Relaxed surfaces of SnCuLaTe (P4/nmm)

Miller indices refer to the conventional cell with roughly a = 4.3 Å, c = 10.5 Å. A slab's termination, or an adsorbate's site, needn't be the most stable one. Unless it was free, the lattice is the bulk crystal's, which may come from another functional.

A (103) slab (8 Cu, 8 La, 8 Sn and 8 Te atoms), relaxed in PBEsol with the first 11 atoms held:
32
Lattice="4.3142 0 0 0 16.597 0 0 0 27.068" pbc="T T F"
Sn 1.079 0.617 12.496
Cu 3.236 8.915 12.496
Te 3.236 6.256 12.63
La 1.079 3.885 13.121
La 3.236 12.264 13.221
Te 1.079 9.892 13.713
Cu 1.079 7.233 13.847
Sn 3.236 15.532 13.847
Cu 3.236 5.551 15.197
Sn 1.079 13.85 15.197
Te 3.236 2.892 15.33
La 3.236 2.231 7.928
Te 1.079 16.579 8.209
Sn 3.236 5.489 8.447
Sn 1.079 3.953 9.741
Te 3.236 9.509 9.867
Cu 3.236 11.969 10.269
La 1.079 7.168 10.414
La 3.236 15.619 10.401
Te 1.079 13.208 10.896
Cu 1.079 10.51 11.104
Sn 3.236 2.26 11.183
La 1.079 0.547 15.856
La 3.236 8.814 15.971
Te 1.079 6.295 16.405
Sn 3.236 12.14 16.625
Cu 1.079 3.42 17.034
Cu 3.236 2.361 17.839
Sn 1.079 10.611 17.916
La 1.079 13.894 18.392
Te 3.236 16.372 18.46
Cu 1.079 1.477 18.572

A (102) slab (8 Cu, 8 La, 8 Sn and 8 Te atoms), relaxed in PBEsol:
32
Lattice="4.3142 0 0 0 13.5056 0 0 0 27.2563" pbc="T T F"
Te 3.236 3.372 7.781
Sn 3.236 12.921 7.972
La 3.236 9.725 8.105
Cu 3.236 5.887 8.327
Te 1.079 7.367 8.589
Cu 1.079 4.71 8.919
La 1.079 1.498 9.542
Sn 1.079 11.676 9.582
Cu 3.236 4.003 10.229
La 3.236 6.904 11.143
Sn 3.236 10.182 11.312
Te 1.079 4.314 11.702
Te 3.236 0.691 11.799
Cu 1.079 1.827 12.844
Sn 1.079 8.774 12.849
La 1.079 12.095 13.006
La 3.236 3.891 14.25
Cu 3.236 0.653 14.412
Sn 3.236 7.212 14.407
Te 1.079 1.789 15.457
Te 3.236 11.672 15.555
Sn 1.079 5.804 15.945
La 1.079 9.082 16.113
Cu 1.079 11.983 17.027
La 3.236 0.983 17.714
Sn 3.236 4.311 17.674
Cu 3.236 11.276 18.337
Te 3.236 8.619 18.667
Cu 1.079 10.1 18.929
La 1.079 6.261 19.152
Sn 1.079 3.065 19.284
Te 1.079 12.614 19.475

A (001) slab (8 Cu, 8 La, 8 Sn and 8 Te atoms), relaxed in PBEsol with the first 16 atoms held:
32
Lattice="4.3142 0 0 0 8.6284 0 0 0 34.8593" pbc="T T F"
Sn 1.079 1.079 13.015
Sn 3.236 3.236 13.015
Sn 1.079 5.393 13.015
Sn 3.236 7.55 13.015
La 3.236 1.079 15.548
La 3.236 5.393 15.548
Te 1.079 3.236 16.649
Te 1.079 7.55 16.649
Cu 1.079 1.079 18.21
Cu 3.236 3.236 18.21
Cu 1.079 5.393 18.21
Cu 3.236 7.55 18.21
Te 3.236 1.079 19.771
Te 3.236 5.393 19.771
La 1.079 3.236 20.872
La 1.079 7.55 20.872
Cu 1.482 7.266 7.543
Cu 3.63 8.511 7.75
Cu 1.382 1.06 8.018
Cu 3.509 2.588 8.012
Te 3.219 5.298 8.599
Te 3.211 1.051 10.039
La 1.093 3.348 10.346
La 1.061 7.382 10.349
Sn 1.078 1.079 23.415
Sn 3.236 3.235 23.413
Sn 1.078 5.393 23.415
Sn 3.236 7.549 23.413
La 3.236 1.079 26.127
La 3.236 5.393 26.127
Te 1.079 3.236 27.036
Te 1.079 7.55 27.037

A (101) slab (6 Cu, 6 La, 6 Sn and 6 Te atoms), relaxed in PBEsol with the first 8 atoms held:
24
Lattice="4.3142 0 0 0 11.2501 0 0 0 26.7979" pbc="T T F"
Te 3.236 0.461 11.804
Cu 1.079 1.903 12.403
Sn 3.236 7.528 12.403
La 3.236 4.361 13.424
La 1.079 9.867 13.374
Cu 3.236 1.075 14.395
Sn 1.079 6.7 14.395
Te 1.079 2.517 14.993
Te 3.236 2.562 7.888
Sn 3.236 9.056 8.425
Cu 1.079 3.243 9.014
La 1.079 0.207 9.318
La 3.236 5.892 9.388
Sn 1.079 8.309 10.289
Cu 3.236 2.722 10.513
Te 1.079 4.421 11.213
Te 3.236 9.807 15.585
Cu 1.079 0.256 16.285
Sn 3.236 5.919 16.509
La 1.079 8.336 17.41
La 3.236 2.771 17.479
Cu 3.236 10.985 17.784
Sn 1.079 5.172 18.372
Te 1.079 0.416 18.909
